Relaxed surfaces of SiNi8Al2 (I4/mmm)

Miller indices refer to the conventional cell with roughly a = 3.6 Å, c = 19.5 Å. A slab's termination, or an adsorbate's site, needn't be the most stable one. Unless it was free, the lattice is the bulk crystal's, which may come from another functional.

A (116) slab (12 Al, 48 Ni and 6 Si atoms), relaxed in r2SCAN:
66
Lattice="5.1409 0 0 0 12.1507 0 0 0 24.2043" pbc="T T F"
Al 0 3.898 7.03
Ni 1.316 1.86 7.057
Ni 3.825 1.86 7.057
Ni 2.57 3.96 7.146
Si 0 12.129 7.054
Ni 1.3 6.02 7.206
Ni 3.841 6.02 7.206
Ni 2.57 8.114 7.243
Al 0 8.158 7.208
Ni 1.274 10.25 7.304
Ni 3.867 10.25 7.304
Ni 1.284 0.178 8.92
Ni 3.857 0.178 8.92
Ni 0 2.323 9.091
Al 2.57 2.278 9.09
Ni 1.282 4.402 9.135
Ni 3.859 4.402 9.135
Si 2.57 10.505 9.105
Ni 0 6.508 9.172
Al 2.57 6.543 9.236
Ni 1.286 8.647 9.277
Ni 3.855 8.647 9.277
Al 0 0.659 10.983
Ni 2.57 0.723 11.049
Ni 1.292 10.726 10.952
Ni 3.849 10.726 10.952
Ni 1.281 2.81 11.133
Ni 3.86 2.81 11.133
Si 0 8.886 11.104
Al 0 4.947 11.19
Ni 2.57 4.886 11.17
Ni 1.283 7.038 11.261
Ni 3.857 7.038 11.261
Ni 1.287 9.106 12.944
Ni 3.854 9.106 12.944
Al 2.57 11.198 13.015
Ni 0 11.259 13.034
Ni 1.29 1.184 13.071
Ni 3.851 1.184 13.071
Si 2.57 7.258 13.1
Ni 0 3.271 13.155
Al 2.57 3.335 13.221
Ni 1.279 5.418 13.253
Ni 3.862 5.418 13.253
Ni 1.284 7.497 14.928
Ni 3.857 7.497 14.928
Al 0 9.602 14.968
Ni 2.57 9.637 15.032
Al 0 1.716 15.114
Ni 2.57 1.671 15.113
Si 0 5.64 15.099
Ni 1.288 11.743 15.069
Ni 3.853 11.743 15.069
Ni 1.286 3.816 15.284
Ni 3.854 3.816 15.284
Ni 1.296 5.894 16.901
Ni 3.845 5.894 16.901
Ni 0 8.03 16.961
Al 2.57 7.986 16.996
Ni 1.271 10.125 16.998
Ni 3.87 10.125 16.998
Ni 0 0.034 17.058
Ni 1.255 2.134 17.147
Ni 3.886 2.134 17.147
Al 2.57 0.096 17.174
Si 2.57 4.015 17.15

A (118) slab (12 Al, 48 Ni and 6 Si atoms), relaxed in r2SCAN with the first 25 atoms held:
66
Lattice="5.1409 0 0 2.5705 13.9244 0 0 0 24.3805" pbc="T T F"
Ni 3.856 8.917 10.457
Ni 6.426 8.917 10.457
Si 2.57 10.766 10.576
Ni 3.856 12.616 10.695
Ni 6.426 12.616 10.695
Al 5.141 0.756 11.05
Ni 2.57 0.807 11.106
Ni 1.285 2.855 11.443
Ni 3.856 2.855 11.443
Ni 2.57 4.903 11.779
Al 5.141 4.955 11.836
Ni 3.856 7.019 12.19
Ni 6.426 7.019 12.19
Si 5.141 8.868 12.309
Ni 3.856 10.718 12.428
Ni 6.426 10.718 12.428
Ni 2.57 12.834 12.84
Al 5.141 12.782 12.783
Ni 1.285 0.957 13.176
Ni 3.856 0.957 13.176
Ni 5.141 3.005 13.512
Al 2.57 3.057 13.569
Ni 1.285 5.121 13.924
Ni 3.856 5.121 13.924
Si 2.57 6.97 14.043
Si 5.139 0.789 7.268
Ni 1.348 2.561 7.288
Ni 3.793 2.563 7.29
Al 5.142 4.555 7.534
Ni 2.57 4.612 7.666
Ni 1.301 6.604 8.036
Ni 3.839 6.602 8.036
Al 5.139 8.665 8.327
Ni 2.57 8.647 8.363
Ni 2.565 12.702 8.411
Ni 3.869 10.711 8.729
Ni 6.411 10.707 8.73
Si 5.144 12.594 8.743
Ni 1.367 0.612 9
Ni 3.771 0.616 9.001
Al 2.569 2.713 9.372
Ni 5.142 2.667 9.356
Ni 1.263 4.74 9.7
Ni 3.877 4.739 9.699
Al 2.57 6.832 10.122
Ni 5.14 6.812 10.058
Ni 3.852 8.838 14.15
Ni 6.423 8.834 14.151
Al 2.558 10.905 14.503
Ni 5.132 10.94 14.565
Ni 3.836 13.015 14.894
Ni 6.42 13.026 14.885
Ni 2.551 1.147 15.263
Al 5.216 1.209 15.312
Ni 1.363 3.268 15.646
Ni 3.854 3.202 15.654
Si 5.13 5.067 15.808
Ni 3.867 6.962 15.856
Ni 6.411 6.953 15.856
Ni 2.567 9.052 16.234
Al 5.141 9.024 16.27
Ni 3.81 11.13 16.58
Ni 6.43 11.132 16.578
Ni 2.529 13.166 16.917
Al 5.078 13.19 16.984
Ni 3.815 1.241 17.19

A (001) slab (8 Al, 32 Ni and 4 Si atoms), relaxed in r2SCAN:
44
Lattice="5.1409 0 0 0 5.1409 0 0 0 32.7601" pbc="T T F"
Si 0 0 7.387
Ni 1.377 1.377 8.336
Ni 3.764 1.377 8.336
Ni 1.377 3.764 8.336
Ni 3.764 3.764 8.336
Ni 0 0 9.965
Al 2.57 0 9.971
Al 0 2.57 9.971
Ni 2.57 2.57 10.108
Ni 1.269 1.269 11.678
Ni 3.872 1.269 11.678
Ni 1.269 3.872 11.678
Ni 3.872 3.872 11.678
Ni 2.57 0 13.313
Ni 0 2.57 13.313
Al 0 0 13.403
Al 2.57 2.57 13.367
Ni 1.288 1.288 15.043
Ni 3.853 1.288 15.043
Ni 1.288 3.853 15.043
Ni 3.853 3.853 15.043
Si 2.57 0 16.38
Si 0 2.57 16.38
Ni 1.282 1.282 17.717
Ni 3.859 1.282 17.717
Ni 1.282 3.859 17.717
Ni 3.859 3.859 17.717
Al 0 0 19.393
Ni 2.57 0 19.447
Ni 0 2.57 19.447
Al 2.57 2.57 19.357
Ni 1.302 1.302 21.082
Ni 3.839 1.302 21.082
Ni 1.302 3.839 21.082
Ni 3.839 3.839 21.082
Ni 0 0 22.652
Al 2.57 0 22.789
Al 0 2.57 22.789
Ni 2.57 2.57 22.796
Ni 1.193 1.193 24.424
Ni 3.948 1.193 24.424
Ni 1.193 3.948 24.424
Ni 3.948 3.948 24.424
Si 2.57 2.57 25.373

A (118) slab (24 Al, 96 Ni and 12 Si atoms), relaxed in r2SCAN:
132
Lattice="10.2819 0 0 2.5705 13.9244 0 0 0 24.3805" pbc="T T F"
Si 10.286 0.401 7.151
Ni 1.454 2.019 7.195
Ni 8.834 2.02 7.187
Ni 3.895 1.949 7.295
Ni 6.383 1.951 7.288
Al 10.286 3.945 7.48
Al 5.137 3.986 7.534
Ni 2.616 4.007 7.627
Ni 7.666 4.007 7.619
Ni 1.313 5.977 7.978
Ni 3.838 6.019 8.002
Ni 6.439 6.014 7.999
Ni 8.972 5.972 7.975
Al 5.14 8.087 8.222
Al 10.282 8.056 8.239
Ni 7.724 8.034 8.276
Ni 2.558 8.053 8.275
Ni 3.876 10.123 8.581
Ni 6.428 10.103 8.577
Ni 9.005 10.098 8.589
Ni 11.536 10.117 8.592
Si 5.196 11.98 8.557
Si 10.227 11.984 8.566
Ni 3.942 13.822 8.763
Ni 11.486 13.825 8.758
Ni 6.465 13.865 8.773
Ni 8.95 13.869 8.765
Ni 10.286 1.982 9.227
Al 2.601 1.984 9.299
Ni 5.137 2.031 9.315
Al 7.681 1.988 9.28
Ni 9.008 4.049 9.63
Ni 1.276 4.051 9.64
Ni 3.86 4.1 9.695
Ni 6.419 4.097 9.686
Ni 10.283 6.14 9.989
Ni 5.14 6.16 10.005
Al 2.553 6.17 10.068
Al 7.729 6.163 10.064
Ni 3.849 8.248 10.335
Ni 6.433 8.241 10.337
Ni 8.999 8.245 10.357
Ni 11.565 8.251 10.355
Si 2.571 10.13 10.39
Si 7.71 10.119 10.4
Ni 3.884 11.959 10.45
Ni 6.423 11.962 10.466
Ni 8.988 11.968 10.467
Ni 11.55 11.965 10.451
Al 5.129 0.101 10.883
Ni 7.7 0.143 10.929
Al 10.293 0.077 10.85
Ni 2.579 0.142 10.963
Ni 9.004 2.194 11.335
Ni 1.276 2.2 11.354
Ni 3.86 2.221 11.404
Ni 6.424 2.216 11.384
Ni 7.732 4.252 11.743
Ni 2.55 4.258 11.758
Al 5.142 4.328 11.803
Al 10.281 4.325 11.777
Ni 1.28 6.388 12.144
Ni 3.845 6.376 12.134
Ni 6.437 6.376 12.128
Ni 9.002 6.388 12.138
Si 5.14 8.217 12.175
Si 10.282 8.244 12.205
Ni 3.861 10.073 12.237
Ni 6.421 10.072 12.243
Ni 11.578 10.085 12.246
Ni 8.986 10.085 12.252
Al 5.142 12.136 12.604
Al 10.281 12.133 12.577
Ni 2.591 12.203 12.622
Ni 7.69 12.208 12.637
Ni 1.294 0.336 13.026
Ni 3.848 0.342 13.046
Ni 6.428 0.32 12.997
Ni 8.993 0.315 12.976
Ni 10.273 2.394 13.418
Ni 5.152 2.393 13.452
Al 7.723 2.435 13.497
Al 2.559 2.459 13.53
Ni 1.257 4.502 13.93
Ni 3.873 4.495 13.929
Ni 6.435 4.492 13.913
Ni 9 4.499 13.915
Si 2.57 6.33 13.991
Si 7.713 6.342 13.981
Ni 3.858 8.209 14.025
Ni 6.424 8.215 14.023
Ni 8.989 8.22 14.044
Ni 11.574 8.213 14.045
Al 2.587 10.291 14.312
Al 7.694 10.297 14.317
Ni 5.14 10.321 14.391
Ni 10.283 10.301 14.376
Ni 3.865 12.409 14.741
Ni 9.004 12.363 14.694
Ni 11.563 12.361 14.686
Ni 6.415 12.412 14.75
Al 5.172 0.548 15.1
Ni 7.715 0.505 15.066
Al 10.251 0.552 15.082
Ni 2.566 0.555 15.153
Ni 1.199 2.639 15.618
Ni 3.937 2.636 15.622
Ni 6.473 2.592 15.616
Ni 8.957 2.596 15.607
Si 5.196 4.476 15.814
Si 10.227 4.481 15.824
Ni 1.265 6.337 15.8
Ni 3.887 6.344 15.789
Ni 6.417 6.363 15.792
Ni 8.995 6.358 15.803
Ni 2.583 8.407 16.106
Al 5.14 8.404 16.142
Ni 7.699 8.427 16.104
Al 10.283 8.374 16.159
Ni 8.984 10.447 16.381
Ni 11.585 10.441 16.379
Ni 3.827 10.483 16.402
Ni 6.451 10.489 16.406
Ni 2.525 12.453 16.753
Ni 7.757 12.454 16.761
Al 10.286 12.475 16.847
Al 5.137 12.516 16.9
Ni 6.47 0.585 17.093
Ni 8.957 0.587 17.086
Ni 1.116 0.517 17.186
Ni 4.018 0.517 17.194
Si 2.566 2.135 17.23
